Relaxed point defects in Ba2ScNbO6 (Fm-3m)

Each is one defect in a periodic cell, named by the atoms that it adds and removes. Nearby atoms may have rearranged, and its site needn't be the most stable one. Unless it was free, the lattice is the bulk crystal's, which may come from another functional.

One interstitial Co atom (Ba12CoNb6O36Sc6, charge +3, atomic moments summing to 1.9 μB), loosely relaxed in r2SCAN:
61
Lattice="8.238 4.119 -4.119 4.119 -8.238 -4.119 -4.119 -4.119 -8.238" pbc="T T T"
Ba 6.185 -6.149 -14.444
O 6.222 -8.259 -12.42
Sc 4.103 -8.231 -12.36
O 8.269 -6.211 -12.432
O 4.07 -6.113 -12.426
Nb 4.068 -4.071 -12.396
O 6.108 -4.075 -12.435
O 4.082 -2.093 -12.392
O 1.984 -8.202 -12.301
Sc 4.103 -0.025 -12.335
Ba 6.173 -6.162 -10.841
O 4.11 -4.12 -10.378
Ba 2.022 -10.312 -10.276
O -0.005 -8.187 -10.334
Ba 2.056 -6.159 -10.336
Ba 2.029 -2.063 -10.266
Ba 6.157 -2.064 -10.34
O 4.091 -0.036 -10.267
O 4.139 -8.188 -10.226
O -0.024 -4.101 -10.224
O 8.202 -4.142 -10.239
Sc -0.017 -8.198 -8.266
O 7.991 -6.155 -8.254
Nb 4.147 -0.025 -8.27
O 6.132 0.034 -8.272
Nb 4.03 -8.302 -8.237
O 2.121 -8.135 -8.234
O 4.333 -6.185 -8.228
Co 6.162 -6.17 -8.242
O 0.004 -6.129 -8.211
O 6.185 -4.343 -8.243
Nb 0.019 -4.152 -8.205
O 2.029 -4.16 -8.228
O 10.204 -4.206 -8.248
O -2.021 -4.148 -8.165
Sc 4.071 -4.067 -8.247
Nb 8.295 -4.039 -8.245
O 0.016 -2.11 -8.175
O 8.15 -2.127 -8.241
O 4.169 -2.026 -8.245
Sc 8.222 0.008 -8.241
O 8.185 -4.153 -6.257
O 4.096 0.014 -6.258
O 4.124 -8.198 -6.243
Ba 2.087 -6.137 -6.17
O 0.029 -4.129 -6.207
Ba 2.049 -2.04 -6.214
O 8.178 0.024 -6.157
Ba 6.12 2.033 -6.192
O 4.109 -4.117 -6.105
Ba 6.156 -2.064 -6.149
Ba 6.152 -6.181 -5.641
O 4.056 -6.13 -4.051
O 2.074 -4.136 -4.09
Nb 4.059 -4.079 -4.094
O 4.037 -2.078 -4.118
O 0.057 -1.976 -4.123
Sc 4.134 -0.037 -4.117
O 6.177 0.057 -4.136
O 2.02 0.241 -4.121
Ba 2.05 -2.04 -2.022

One interstitial Co atom (Ba12CoNb6O36Sc6, charge +1), relaxed in r2SCAN:
61
Lattice="8.238 4.119 -4.119 4.119 -8.238 -4.119 -4.119 -4.119 -8.238" pbc="T T T"
Ba 6.199 -6.163 -14.442
O 6.259 -8.261 -12.407
Sc 4.148 -8.22 -12.352
O 8.302 -6.224 -12.427
O 4.111 -6.11 -12.425
Nb 4.111 -4.074 -12.392
O 6.141 -4.063 -12.432
O 4.122 -2.088 -12.383
O 2.025 -8.195 -12.299
Sc 4.133 -0.008 -12.343
Ba 6.231 -6.135 -10.75
O 4.134 -4.114 -10.38
Ba 2.086 -10.284 -10.269
O 0.022 -8.199 -10.338
Ba 2.1 -6.158 -10.317
O 8.249 -4.115 -10.261
Ba 2.065 -2.059 -10.278
Ba 6.202 -2.066 -10.329
O 4.123 -0.029 -10.269
O 4.171 -8.184 -10.245
O 0.026 -4.095 -10.222
Sc 0.049 -8.204 -8.266
O 8.074 -6.164 -8.259
O 4.191 -2.026 -8.258
Nb 4.173 -0.023 -8.268
O 6.162 0.008 -8.277
O 2.142 -8.212 -8.244
Nb 4.144 -8.225 -8.239
Co 6.11 -6.265 -8.236
O 4.16 -6.194 -8.223
O 0.051 -6.128 -8.233
O 6.21 -4.301 -8.245
O 10.226 -4.203 -8.244
O -1.983 -4.148 -8.173
Nb 0.055 -4.139 -8.211
O 2.053 -4.126 -8.225
Sc 4.139 -4.103 -8.242
Nb 8.261 -4.103 -8.242
O 0.057 -2.104 -8.163
O 8.177 -2.145 -8.228
O 4.147 -0.005 -6.26
O 4.15 -8.214 -6.222
Ba 2.108 -6.169 -6.174
O 0.06 -4.15 -6.207
O 8.239 -4.147 -6.231
Ba 6.193 -2.061 -6.161
Ba 2.084 -2.035 -6.191
O 8.218 0.025 -6.157
Ba 6.184 2.073 -6.211
O 4.141 -4.1 -6.104
Ba 6.21 -6.158 -5.726
O 4.086 -6.125 -4.065
Sc 0.015 -4.095 -4.124
O 2.111 -4.125 -4.094
Nb 4.106 -4.076 -4.097
O 4.107 -2.086 -4.107
O 0.025 -1.994 -4.132
O 2.054 0.024 -4.113
Sc 4.145 0.009 -4.122
O 6.223 0.045 -4.137
Ba 2.077 -2.026 -2.044

One interstitial Co atom (Ba12CoNb6O36Sc6, charge +2, atomic moments summing to 1 μB), loosely relaxed in r2SCAN:
61
Lattice="8.238 4.119 -4.119 4.119 -8.238 -4.119 -4.119 -4.119 -8.238" pbc="T T T"
Ba 6.165 -6.16 -14.461
O 6.222 -8.261 -12.419
Sc 4.103 -8.231 -12.36
O 8.265 -6.216 -12.433
O 4.075 -6.113 -12.422
Nb 4.064 -4.072 -12.395
O 6.108 -4.075 -12.438
O 4.081 -2.094 -12.387
O 1.984 -8.198 -12.302
Sc 4.098 -0.022 -12.338
Ba 6.177 -6.164 -10.804
O 4.106 -4.121 -10.383
Ba 2.04 -10.3 -10.264
O -0.005 -8.19 -10.334
Ba 2.057 -6.155 -10.325
O 8.204 -4.123 -10.251
Ba 2.029 -2.068 -10.276
Ba 6.16 -2.074 -10.326
O 4.091 -0.032 -10.267
O 4.132 -8.196 -10.239
O -0.019 -4.103 -10.219
Sc -0.011 -8.2 -8.263
O 8.096 -6.146 -8.252
Nb 4.144 -0.034 -8.268
O 6.131 0.031 -8.273
Nb 4.052 -8.263 -8.239
O 2.117 -8.164 -8.237
O 4.229 -6.195 -8.229
Co 6.163 -6.17 -8.241
O 0.005 -6.128 -8.214
O 6.185 -4.313 -8.247
O 10.208 -4.178 -8.245
O -2.021 -4.148 -8.163
Nb 0.022 -4.15 -8.207
O 2.023 -4.139 -8.223
Sc 4.089 -4.103 -8.247
Nb 8.274 -4.079 -8.243
O 0.012 -2.109 -8.179
O 8.155 -2.129 -8.242
O 4.164 -2.027 -8.249
Sc 8.222 0.007 -8.241
O 4.103 0.004 -6.261
O 4.12 -8.219 -6.231
Ba 2.083 -6.155 -6.171
O 0.028 -4.132 -6.206
O 8.192 -4.145 -6.243
Ba 6.166 -2.073 -6.164
Ba 2.041 -2.029 -6.201
O 8.179 0.029 -6.157
Ba 6.122 2.05 -6.191
O 4.103 -4.108 -6.102
Ba 6.147 -6.179 -5.677
O 4.06 -6.126 -4.051
O 2.075 -4.134 -4.091
Nb 4.062 -4.07 -4.094
O 4.042 -2.077 -4.115
O 0.051 -1.974 -4.122
Sc 4.117 0 -4.117
O 6.183 0.036 -4.14
O 2.021 0.211 -4.116
Ba 2.046 -2.028 -2.037

One interstitial Co atom (Ba12CoNb6O36Sc6, charge +4, atomic moments summing to 2.9 μB), loosely relaxed in r2SCAN:
61
Lattice="8.238 4.119 -4.119 4.119 -8.238 -4.119 -4.119 -4.119 -8.238" pbc="T T T"
Ba 6.184 -6.144 -14.457
O 6.222 -8.26 -12.432
Sc 4.102 -8.231 -12.36
O 8.271 -6.211 -12.435
O 4.067 -6.112 -12.44
Nb 4.072 -4.068 -12.4
O 6.107 -4.07 -12.441
O 4.08 -2.091 -12.395
O 1.983 -8.198 -12.289
Sc 4.109 -0.026 -12.334
Ba 6.168 -6.165 -10.863
O 4.12 -4.133 -10.373
Ba 2.023 -10.316 -10.271
O -0.01 -8.193 -10.334
Ba 2.041 -6.153 -10.345
Ba 2.046 -2.069 -10.256
Ba 6.145 -2.052 -10.345
O 4.096 -0.029 -10.267
O 4.162 -8.158 -10.208
O 8.172 -4.165 -10.221
O -0.033 -4.09 -10.229
Sc -0.023 -8.196 -8.267
O 10.206 -4.214 -8.253
Sc 4.044 -4.035 -8.253
Nb 4.147 -0.018 -8.271
O 6.131 0.033 -8.263
Nb 4.003 -8.327 -8.236
O 2.118 -8.129 -8.229
O 4.383 -6.176 -8.232
Co 6.162 -6.171 -8.242
O 7.942 -6.166 -8.249
O 0.007 -6.13 -8.206
O 6.176 -4.393 -8.244
O -2.022 -4.153 -8.161
Nb 0.013 -4.153 -8.202
O 2.028 -4.169 -8.227
Nb 8.322 -4.014 -8.247
O 0.022 -2.11 -8.162
O 8.148 -2.126 -8.242
O 4.173 -2.022 -8.241
Sc 8.222 0.007 -8.241
O 4.152 -8.178 -6.262
O 8.162 -4.183 -6.274
Ba 2.085 -6.128 -6.161
O 0.029 -4.136 -6.207
Ba 2.051 -2.044 -6.221
O 4.086 0.025 -6.245
O 8.178 0.032 -6.156
Ba 6.121 2.023 -6.198
O 4.12 -4.128 -6.118
Ba 6.155 -2.057 -6.145
Ba 6.157 -6.178 -5.613
O 2.075 -4.135 -4.1
Nb 4.058 -4.087 -4.092
O 4.033 -2.082 -4.122
O 0.058 -1.978 -4.122
Sc 4.161 -0.069 -4.111
O 6.177 0.065 -4.135
O 2.029 0.29 -4.119
O 4.054 -6.131 -4.048
Ba 2.06 -2.051 -2.017
